Relaxed structures: C2/c SrAl4O7(001) on I-4 BPO4(100)

1 cell of SrAl4O7(001) on 2 of BPO4(100), with [110] along [011]; the film is strained by +2.2% and −4.4% in the plane and +0.6% along its normal. The learned potential PET-MAD placed the film on the substrate, for up to three pairs of terminations. DFT then relaxed up to 6 Å on each side of the interface, with the rest of the substrate held and the rest of the film rigid, and the same atoms of each slab alone.

The interface (28 Al, 18 B, 121 O, 18 P and 7 Sr atoms), relaxed in r2SCAN+rVV10:
192
Lattice="4.3084 6.6485 0 -4.3084 6.6485 0 0 0 51.2" pbc="T T F"
O -1.537 2.576 6.728
O -1.537 9.225 6.728
O -3.383 7.532 7.333
O 0.926 7.532 7.333
P -2.148 8.423 7.763
P 2.16 8.423 7.763
B 0.087 0.277 8.221
B 0.087 6.925 8.221
O -1.195 7.295 8.424
O 3.114 7.295 8.424
O 1.556 2.471 9.03
O -3.719 5.855 8.951
O 0.59 5.855 8.951
O 1.556 9.119 9.03
O -1.123 4.144 9.44
O -1.123 10.792 9.44
B -2.16 9.948 10.035
B 2.149 9.948 10.035
P -0.021 4.974 10.077
P -0.021 11.622 10.077
O 1.113 4.141 10.662
O 1.113 10.789 10.662
O -1.534 2.506 11.109
O -1.534 9.154 11.109
O -0.622 5.829 11.193
O 3.686 5.829 11.193
O -3.272 7.464 11.608
O 1.037 7.464 11.608
B 0 0 12.236
B -0.001 6.649 12.236
P -2.154 8.314 12.226
P 2.155 8.314 12.226
O -1.042 7.467 12.853
O 3.267 7.467 12.853
O 1.535 2.505 13.346
O -3.689 5.829 13.275
O 0.619 5.83 13.275
O 1.535 9.154 13.346
O -1.113 4.143 13.768
O -1.113 10.792 13.768
B -2.154 3.324 14.388
B 2.154 3.324 14.388
P 0 4.986 14.388
P 0 11.635 14.388
O 1.113 4.143 15.007
O 1.113 10.792 15.007
O -1.535 2.505 15.429
O -1.535 9.154 15.429
O -0.619 5.83 15.5
O 3.689 5.83 15.5
O -3.267 7.467 15.923
O 1.041 7.467 15.923
B 0 0 16.542
B 0 6.648 16.542
P -2.154 8.311 16.542
P 2.154 8.311 16.542
O -1.042 7.467 17.161
O 3.267 7.467 17.161
O -3.689 5.829 17.583
O 0.619 5.83 17.583
O 1.535 2.505 17.655
O 1.535 9.154 17.655
O -1.113 4.143 18.077
O -1.113 10.792 18.077
B -2.154 3.324 18.696
B 2.154 3.324 18.696
P 0 4.986 18.696
P 0 11.635 18.696
O 1.113 4.143 19.315
O 1.113 10.792 19.315
O -1.535 2.505 19.738
O -1.535 9.154 19.738
O -0.619 5.83 19.809
O 3.689 5.83 19.809
O -3.267 7.467 20.231
O 1.041 7.467 20.231
P -2.145 8.303 20.849
P 2.129 8.336 20.839
B 0.013 6.639 20.86
B 4.279 6.669 20.875
O -1.033 7.457 21.476
O 3.241 7.506 21.476
O 0.658 5.854 21.915
O 1.478 9.266 21.861
O 1.545 2.51 21.953
O -3.778 5.916 22.013
O -1.153 4.302 22.303
O -1.144 10.844 22.492
B -2.155 3.421 22.874
B 2.13 3.3 23.025
P 0.012 5.004 23.02
P -0.015 11.656 23.126
O 1.067 4.066 23.619
O 1.15 10.804 23.612
O -1.464 2.547 23.78
O -1.557 9.1 24.035
O -0.5 5.759 24.243
O 1.281 7.285 24.302
O -0.544 12.315 24.437
O -3.001 7.081 24.598
P 2.202 8.357 24.875
P -2.038 8.159 25.142
B 0.3 6.571 25.204
B -4.208 6.646 25.308
O 3.474 7.782 25.551
O -0.758 7.572 25.737
O 1.457 9.163 25.886
O 1.473 2.271 26.212
O 0.961 5.999 26.309
O -3.973 6.409 26.76
O -1.417 5.349 27.28
Al 0.14 1.532 27.364
Sr 2.387 4.113 27.613
Al 1.323 9.028 27.649
Al -2.992 5.332 27.79
Al -0.007 6.107 27.81
O 0.438 10.506 27.813
O -1.337 2.088 28.075
O 0.344 7.757 28.451
O 1.181 1.869 28.744
O 0.57 5.083 29.133
O -2.969 5.824 29.531
O 3.086 4.866 29.839
Al -2.736 7.499 30.1
Al 0.353 8.132 30.219
Sr -0.706 3.108 30.274
O 1.108 9.696 30.311
Al 0.36 11.267 30.415
Al 1.596 5.309 30.546
O -1.229 7.907 30.819
O 1.367 6.974 31.128
O 0.452 1.141 31.421
O 1.198 4.252 31.88
O 0.312 11.683 32.176
O -1.402 4.084 32.488
Al -4.226 6.716 32.748
Al 1.316 7.344 32.89
Sr -1.885 8.941 32.991
O 0.608 8.928 32.986
Al 1.323 10.505 33.081
Al 0.089 4.498 33.23
O 2.894 7.109 33.489
O 0.295 6.184 33.804
O -3.107 6.991 34.076
O 0.456 3.446 34.574
O 1.362 10.901 34.845
O -1.235 9.977 35.16
Al -2.739 5.938 35.421
Al 0.334 6.579 35.569
Sr -0.765 1.498 35.657
O 1.05 8.156 35.663
Al 0.343 9.739 35.758
Al 1.576 3.721 35.901
O -1.248 6.352 36.163
O 1.347 5.402 36.473
O -3.868 6.198 36.746
O 1.218 2.673 37.253
O 0.312 10.116 37.524
O -1.402 2.518 37.836
Al 0.083 11.798 38.096
Al 1.316 5.778 38.239
Sr -1.885 7.374 38.339
O 0.608 7.361 38.334
Al 1.323 8.938 38.429
Al 0.089 2.932 38.578
O 2.894 5.542 38.837
O 0.295 4.618 39.152
O -3.107 5.424 39.425
O 0.414 1.966 39.997
O 1.363 9.342 40.185
O -1.266 8.521 40.331
Al -2.718 4.367 40.784
Al 0.377 5.015 40.891
O 1.039 6.606 40.967
Al 0.271 8.158 40.989
Sr 3.557 6.547 41.06
Al -2.667 8.95 41.232
O -1.191 4.724 41.524
O 1.489 4.014 41.856
O 0.553 11.259 42.191
O -3.118 7.923 42.591
O -0.018 8.495 42.681
O 2.875 7.652 43.237
Al -0.017 10.125 43.445
Al -0.077 1.969 43.505
Al 1.419 4.569 43.702
Sr -1.711 5.133 43.848
Al 1.238 7.842 43.807
O 0.689 6.157 44.034
O 0.086 3.501 44.202
O -1.338 10.829 44.243
O 1.305 9.541 44.478

The strained slab of C2/c SrAl4O7(001) alone (28 Al, 49 O and 7 Sr atoms), relaxed in r2SCAN+rVV10:
84
Lattice="4.3084 6.6485 0 -4.3084 6.6485 0 0 0 30.72" pbc="T T F"
O -4.074 6.74 6.531
O 1.665 6.175 6.748
O -1.321 5.778 6.776
Al 3.016 7.204 6.98
O 0.535 10.699 7.137
Al -2.96 5.645 7.238
Sr 2.301 3.792 7.388
Al 0.101 6.22 7.582
O 2.718 8.725 7.708
Al 1.136 9.33 7.926
O 0.102 7.916 8.24
O 1.323 2.215 8.73
O 0.393 5.157 8.966
O -2.923 5.887 9.112
O 3.077 4.98 9.453
O 0.974 9.758 9.749
Al -2.706 7.553 9.775
Sr -0.607 3.071 9.908
Al 0.249 8.105 10.024
Al 0.36 11.442 10.047
Al 1.58 5.333 10.23
O -1.24 7.725 10.709
O 1.426 7.036 10.799
O 0.419 1.093 11.083
O 1.246 4.288 11.592
O 0.314 11.682 11.852
O -1.4 4.084 12.164
Al -4.224 6.715 12.424
Al 1.318 7.344 12.566
Sr -1.884 8.94 12.667
O 0.61 8.927 12.662
Al 1.325 10.504 12.757
Al 0.091 4.498 12.906
O 2.896 7.108 13.165
O 0.297 6.184 13.48
O -3.105 6.99 13.752
O 0.457 3.445 14.25
O 1.363 10.9 14.521
O -1.233 9.977 14.836
Al -2.737 5.937 15.097
Al 0.336 6.578 15.245
Sr -0.763 1.498 15.333
O 1.051 8.156 15.338
Al 0.344 9.739 15.434
Al 1.578 3.72 15.577
O -1.247 6.351 15.839
O 1.349 5.402 16.149
O -3.866 6.198 16.422
O 1.22 2.672 16.929
O 0.314 10.115 17.2
O -1.4 2.517 17.512
Al 0.085 11.797 17.773
Al 1.318 5.777 17.915
Sr -1.884 7.373 18.015
O 0.609 7.36 18.01
Al 1.325 8.938 18.105
Al 0.091 2.931 18.254
O 2.896 5.541 18.513
O 0.297 4.617 18.828
O -3.105 5.423 19.101
O 0.416 1.966 19.673
O 1.365 9.341 19.861
O -1.264 8.52 20.007
Al -2.716 4.366 20.46
Al 0.378 5.014 20.567
O 1.04 6.605 20.643
Sr 3.559 6.546 20.736
Al 0.273 8.157 20.666
Al -2.665 8.949 20.908
O -1.189 4.723 21.2
O 1.491 4.013 21.532
O 0.555 11.258 21.867
O -3.116 7.923 22.267
O -0.016 8.494 22.357
O 2.877 7.651 22.913
Al -0.015 10.124 23.121
Al -0.075 1.969 23.181
Al 1.421 4.569 23.378
Sr -1.709 5.133 23.524
Al 1.24 7.841 23.483
O 0.691 6.156 23.71
O 0.088 3.501 23.878
O -1.336 10.829 23.919
O 1.307 9.54 24.154
